Relaxed structures from a DFT study of an O vacancy holding one H in amorphous In-Ga-Zn oxide (In:Ga:Zn = 3:1:2)

They can include metastable forms and reference structures, such as a clean host or a free molecule. Learned potentials proposed many of the starting structures, and made any amorphous part.

A periodic cell (Ga12HIn36O95Zn24, charge +1), relaxed in HSE06:
168
Lattice="13.0138 0 0 0 13.0138 0 0 0 13.0138" pbc="T T T"
O 12.165 2.807 0.001
O 2.12 0.689 0.132
In 8.506 4.396 0.247
O 10.818 0.118 0.446
O 3.303 3.137 0.437
In 5.271 4.214 0.469
O 4.676 9.612 0.496
O 7.62 12.998 0.504
O 1.919 8.108 0.637
O 4.635 12.853 0.595
In 1.345 10.03 0.957
Zn 10.737 9.306 1.077
O 6.947 3.12 1.252
O 12.366 5.089 1.348
In 1.047 6.368 1.321
O 9.548 10.804 1.323
Zn 12.161 11.952 1.263
Ga 9.275 12.635 1.274
Zn 10.734 6.128 1.461
O 7.383 8.316 1.667
Zn 2.855 12.919 1.735
Ga 12.356 3.263 1.782
O 4.649 7.163 1.79
Zn 6.164 12.737 1.875
O 12.434 9.987 2.041
O 9.067 5.258 2.1
In 5.445 9.013 2.25
Zn 8.186 10.052 2.332
O 2.529 11.11 2.299
In 2.707 3.265 2.414
O 10.391 7.807 2.37
O 2.381 5.303 2.491
O 0.778 2.607 2.632
O 4.807 4.282 2.632
O 10.862 2.778 2.719
O 6.437 10.942 2.66
O 12.645 12.836 2.896
O 9.265 0.212 3.022
O 3.178 1.271 3.085
Ga 4.745 6.071 3.241
O 0.395 7.043 3.191
In 8.361 7.208 3.174
In 6.293 3.025 3.325
O 6.177 0.877 3.45
In 12.119 8.531 3.577
In 11.092 0.962 3.717
Zn 1.164 1.052 3.833
In 9.71 4.108 3.824
O 6.41 6.503 4.028
O 4.581 9.35 4.107
O 8.237 9.256 4.15
O 8.029 3.019 4.344
In 2.888 10.719 4.321
Zn 12.862 11.468 4.315
In 1.693 6.014 4.406
O 0.765 9.707 4.503
In 8.055 0.828 4.65
O 8.982 5.91 4.688
O 3.717 6.496 4.724
In 4.449 0.855 4.827
In 6.361 10.61 4.753
O 1.578 12.271 4.937
O 11.391 4.704 5.035
O 12.644 1.454 5.151
O 1.552 4.136 5.173
O 11.125 11.699 5.199
O 5.072 2.85 5.252
O 10.958 8.404 5.293
O 4.593 11.813 5.33
In 9.68 10.2 5.399
O 8.002 11.701 5.484
O 9.864 1.513 5.587
Zn 7.238 5.792 5.628
O 2.645 1.554 5.736
Zn 3.221 3.417 5.866
In 12.74 3.383 5.906
In 4.442 8.086 5.851
In 10.464 6.38 6.029
O 1.211 7.253 6.13
Ga 1.096 9.094 6.187
O 6.777 0.912 6.344
O 2.92 9.636 6.305
O 6.126 9.353 6.448
Ga 1.653 0.255 6.537
In 11.193 0.271 6.673
O 8.206 7 6.991
O 6.709 4.684 7.126
In 6.185 2.651 7.238
Zn 9.651 2.668 7.315
Ga 7.626 8.689 7.352
O 9.275 9.602 7.372
O 0.067 12.836 7.416
O 3.624 4.209 7.544
O 9.945 4.666 7.488
O 12.934 9.551 7.488
In 4.188 11.073 7.472
In 7.604 12.386 7.464
O 0.194 4.649 7.64
Ga 0.47 6.519 7.603
O 11.604 2.202 7.72
O 11.671 6.874 7.698
O 4.611 7.239 7.734
O 2.875 12.598 7.739
Zn 5.035 5.413 7.816
O 9.562 12.671 7.894
Zn 11.113 8.795 7.955
O 1.44 2.114 8.427
O 8.101 2.606 8.528
O 5.915 11.772 8.472
In 8.296 5.537 8.602
In 0.234 11.224 8.623
In 1.989 4.154 8.745
O 4.973 1.821 8.753
In 11.45 4.85 8.883
Zn 3.041 1.111 8.969
O 1.684 6.419 8.992
Zn 3.307 7.6 9.037
O 7.171 8.932 9.125
O 3.791 9.726 9.145
Ga 12.777 1.911 9.186
H 6.565 4.452 9.717
Zn 10.053 12.343 9.733
O 5.646 4.746 9.791
O 11.628 11.27 9.836
Zn 5.442 0.142 9.895
O 10.679 8.661 9.863
O 1.738 11.4 9.906
Ga 8.447 1.967 10.225
O 12.203 3.416 10.187
In 8.82 9.415 10.219
In 5.546 9.492 10.212
O 10.1 1.172 10.335
Zn 4.684 3.023 10.258
O 2.846 3.578 10.483
O 12.028 6.097 10.486
O 0.684 8.952 10.465
O 12.96 0.753 10.634
Ga 2.363 9.774 10.589
O 7.129 0.738 10.702
O 3.596 0.55 10.822
Zn 0.964 7.064 10.832
O 3.034 7.999 10.925
O 8.895 11.289 10.874
Zn 5.736 6.052 11.198
In 12.068 9.902 11.269
O 5.681 11.245 11.336
In 10.44 7.134 11.37
In 1.491 12.61 11.545
O 5.732 7.933 11.582
Zn 7.446 12.102 11.732
O 8.696 8.104 11.799
In 11.382 1.316 11.894
O 8.487 2.877 11.856
In 12.239 4.604 12.018
O 5.301 2.479 12.064
Zn 2.606 4.485 12.11
O 2.709 10.765 12.209
O 1.073 5.656 12.272
O 4.165 5.64 12.384
Ga 3.741 1.445 12.517
O 10.285 5.423 12.591
O 11.555 8.437 12.611
Zn 7.055 1.766 12.687
Ga 4.436 11.224 12.715
O 0.098 11.252 12.687
O 6.884 5.587 12.769
Zn 7.244 7.584 12.889
In 3.864 7.711 12.862
